Relaxed surfaces of Cs3Al2O5 (Imm2)

Miller indices refer to the conventional cell with roughly a = 17.1 Å, b = 5.8 Å, c = 8.2 Å. A slab's termination, or an adsorbate's site, needn't be the most stable one. Unless it was free, the lattice is the bulk crystal's, which may come from another functional.

A (100) slab (8 Al, 12 Cs and 20 O atoms), relaxed in r2SCAN with the first 12 atoms held:
40
Lattice="5.8 0 0 0 8.2028 0 0 0 31.6984" pbc="T T F"
Al 2.9 5.236 13.15
Al 0 7.034 13.135
O 1.455 6.147 13.535
O 4.345 6.147 13.535
O 0 0.491 13.785
O 2.9 3.566 13.808
Cs 2.9 0.611 14.642
Cs 0 3.477 14.576
O 0.746 2.134 17.057
O 5.054 2.134 17.057
Cs 2.9 3.89 17.057
Cs 0 7.761 17.057
Cs 0 7.547 7.868
O 2.158 6.02 8.151
O 3.642 6.02 8.151
Cs 2.9 3.508 8.575
Cs 2.9 7.565 10.547
Cs 0 4.725 10.644
O 0 7.659 11.435
O 2.9 4.582 11.464
O 1.447 2.043 11.71
O 4.353 2.043 11.71
Al 0 1.126 12.087
Al 2.9 2.921 12.128
Cs 2.9 0.615 19.463
Cs 0 3.465 19.535
O 0 0.469 20.317
O 2.9 3.57 20.309
O 1.458 6.142 20.563
O 4.342 6.142 20.563
Al 2.9 5.241 20.96
Al 0 7.012 20.973
Al 0 1.107 22.003
Al 2.9 2.938 22.002
O 1.453 2.019 22.366
O 4.347 2.019 22.366
O 2.9 4.609 22.654
O 0 7.64 22.667
Cs 0 4.541 23.528
Cs 2.9 7.703 23.53

A (010) slab (16 Al, 24 Cs and 40 O atoms), relaxed in r2SCAN with the first 34 atoms held:
80
Lattice="8.2028 0 0 0 17.733 0 0 0 27.9899" pbc="T T F"
Cs 7.992 0 12.545
Cs 4.713 2.415 12.545
O 7.667 3.248 12.545
Al 1.135 3.907 12.545
Al 7.034 4.945 12.545
O 0.491 5.595 12.545
Cs 3.477 6.386 12.545
Cs 7.761 8.867 12.545
Cs 3.477 11.347 12.545
O 0.491 12.138 12.545
Al 7.034 12.788 12.545
Al 1.135 13.826 12.545
O 7.667 14.485 12.545
Cs 4.713 15.318 12.545
O 2.134 8.867 13.291
O 2.046 3.521 13.99
O 6.147 5.345 14
O 6.147 12.388 14
O 2.046 14.212 13.99
O 6.236 0 14.699
Cs 3.66 0 15.445
Cs 7.578 2.481 15.445
O 4.593 3.271 15.445
Al 2.933 3.922 15.445
Al 5.236 4.96 15.445
O 3.566 5.618 15.445
Cs 0.611 6.452 15.445
Cs 3.89 8.867 15.445
Cs 0.611 11.281 15.445
O 3.566 12.115 15.445
Al 5.236 12.773 15.445
Al 2.933 13.811 15.445
O 4.593 14.462 15.445
Cs 7.578 15.252 15.445
O 1.555 13.617 8.371
O 6.024 6.573 8.601
Cs 4.09 8.624 9.046
Cs 4.036 17.178 8.956
Cs 7.647 15.091 9.228
O 4.669 3.649 9.356
O 4.469 14.327 9.498
Cs 7.225 2.351 9.615
Al 5.251 5.432 9.579
Cs 0.707 11.146 9.595
Al 2.742 13.628 9.555
O 3.423 5.837 9.744
Cs 0.401 6.619 9.655
O 3.57 11.913 9.687
Al 3.165 4.161 9.971
Al 4.998 12.779 9.981
O 6.484 17.342 10.151
O 5.624 0.445 11.008
O 2.011 3.515 11.024
O 6.254 12.347 11.009
O 6.074 5.304 11.14
O 2.161 14.106 11.156
O 2.139 8.88 11.78
O 6.241 17.72 16.21
O 6.263 12.493 16.834
O 1.972 3.563 16.85
O 6.112 5.352 16.965
O 1.523 8.422 16.982
O 2.152 14.253 16.98
O 2.382 9.258 17.839
Al 7.266 4.706 18.018
Al 0.896 13.821 18.009
O 7.524 3.029 18.245
Cs 4.502 2.248 18.334
O 7.671 14.686 18.303
Al 1.149 3.434 18.411
Cs 3.124 6.516 18.375
Al 6.843 12.971 18.435
Cs 4.808 15.453 18.394
O 0.367 12.272 18.492
O 0.567 5.218 18.634
Cs 3.546 11.509 18.762
Cs 8.192 0.243 18.944
Cs 8.137 9.421 19.034
O 1.922 2.293 19.389
O 5.656 12.982 19.618

A (501) slab (16 Al, 24 Cs and 40 O atoms), relaxed in r2SCAN with the first 36 atoms held:
80
Lattice="5.8 0 0 2.9 22.3417 0 0 0 30.5439" pbc="T T F"
Cs 2.9 7.581 12.588
O 2.9 16.102 12.733
Al 2.9 17.896 12.791
Cs 5.8 15.715 13.402
O 1.455 0.726 13.46
O 4.345 0.726 13.46
Cs 2.9 3.613 13.503
O 4.345 18.579 13.507
O 7.255 18.579 13.507
Al 5.8 19.552 13.491
Al 5.8 22.079 13.453
Cs 5.8 11.134 14.124
Al 5.8 1.381 14.18
O 5.8 3.163 14.242
Cs 5.8 6.217 14.701
O 5.8 20.818 14.747
O 5.054 13.499 15.146
O 6.546 13.499 15.146
O 2.9 5.994 15.441
Cs 2.9 20.588 15.581
Cs 2.9 15.11 15.843
O 5.8 1.289 15.988
Al 5.8 3.084 16.047
Cs 2.9 0.903 16.657
Al 2.9 4.74 16.746
Al 2.9 7.266 16.708
O 1.455 8.255 16.716
O 4.345 8.255 16.716
O 1.445 3.767 16.762
O 4.355 3.767 16.762
Cs 2.9 11.142 16.758
Al 5.8 8.911 17.435
Cs 5.8 18.664 17.379
O 5.8 10.692 17.497
O 2.9 6.005 18.002
Cs 5.8 13.746 17.956
Cs 2.9 13.674 8.116
O 5.8 13.429 8.793
Cs 5.8 7.796 9.705
O 2.9 8.583 9.945
Al 2.9 10.242 9.873
O 1.472 11.163 9.942
O 4.328 11.163 9.942
Al 5.8 12.093 9.972
Al 5.8 14.583 10.145
O 4.349 15.553 10.233
O 7.251 15.553 10.233
Cs 5.8 18.309 10.154
Al 2.9 16.231 10.92
O 2.9 18.015 10.996
Cs 5.8 3.49 11.174
O 5.8 13.24 11.355
Cs 2.9 21.131 11.433
O 5.054 5.94 11.844
O 6.546 5.94 11.844
O 5.8 20.802 12.181
Cs 2.9 13.128 12.257
O 5.056 21.068 18.397
O 6.544 21.068 18.397
Cs 5.8 5.816 18.853
O 2.9 13.564 18.916
Cs 5.8 0.25 18.963
O 5.8 8.779 19.229
Al 5.8 10.562 19.304
O 4.36 11.241 19.995
O 7.24 11.241 19.995
Cs 2.9 8.357 20.082
Al 2.9 12.175 20.099
Cs 2.9 3.83 20.241
O 5.8 18.119 20.158
Al 2.9 14.65 20.351
Al 5.8 16.478 20.421
O 4.348 15.61 20.456
O 7.252 15.61 20.456
Cs 2.9 18.741 20.463
O 2.9 13.29 21.484
O 2.157 5.95 21.624
O 3.643 5.95 21.624
Cs 5.8 13.032 22.131
Cs 5.8 7.224 22.565

A (301) slab (12 Al, 18 Cs and 30 O atoms), relaxed in r2SCAN with the first 20 atoms held:
60
Lattice="5.8 0 0 2.9 15.166 0 0 0 29.9156" pbc="T T F"
Cs 2.9 11.353 12.986
O 2.9 6.263 13.185
Cs 5.8 1.113 13.478
Al 2.9 8.003 13.628
O 5.8 10.976 13.661
Cs 5.8 5.742 13.756
O 4.345 8.517 14.473
O 7.255 8.517 14.473
Al 5.8 9.471 14.667
O 0.746 3.203 14.984
O 5.054 3.203 14.984
Al 5.8 11.946 15.171
O 4.355 12.911 15.391
O 7.245 12.911 15.391
Cs 2.9 4.628 16.01
Cs 2.9 0.556 16.052
O 5.8 10.437 16.165
Al 2.9 13.396 16.235
O 2.9 15.123 16.677
Cs 2.9 10.034 16.93
Cs 2.9 4.773 8.167
Cs 2.9 13.897 8.449
O 5.8 4.481 8.76
Cs 2.9 9.27 8.922
O 5.8 14.678 8.856
Al 2.9 1.142 9.179
O 1.475 2.035 9.45
O 4.325 2.035 9.45
Al 5.8 2.941 9.661
O 3.644 11.559 10.068
O 7.956 11.559 10.068
Al 5.8 5.357 10.313
O 1.463 6.281 10.574
O 4.337 6.281 10.574
Cs 5.8 12.954 11.086
O 5.8 3.801 11.236
Cs 5.8 9.115 11.29
Al 2.9 6.749 11.448
O 2.9 8.471 11.885
Cs 2.9 3.444 12.133
Cs 5.8 2.782 17.823
O 2.9 12.9 17.965
Al 2.9 14.631 18.414
O 2.9 2.457 18.632
Cs 5.8 12.393 18.618
Cs 5.8 8.236 18.721
O 4.337 15.141 19.251
O 7.263 15.141 19.251
Al 2.9 0.881 19.537
Al 2.9 3.28 20.236
O 5.057 10.21 20.348
O 6.543 10.21 20.348
O 1.439 4.191 20.501
O 4.361 4.191 20.501
Al 5.8 5.054 20.757
Cs 2.9 11.736 20.965
O 2.9 1.726 21.1
O 5.8 6.687 21.076
Cs 2.9 7.411 21.551
Cs 5.8 1.372 21.701
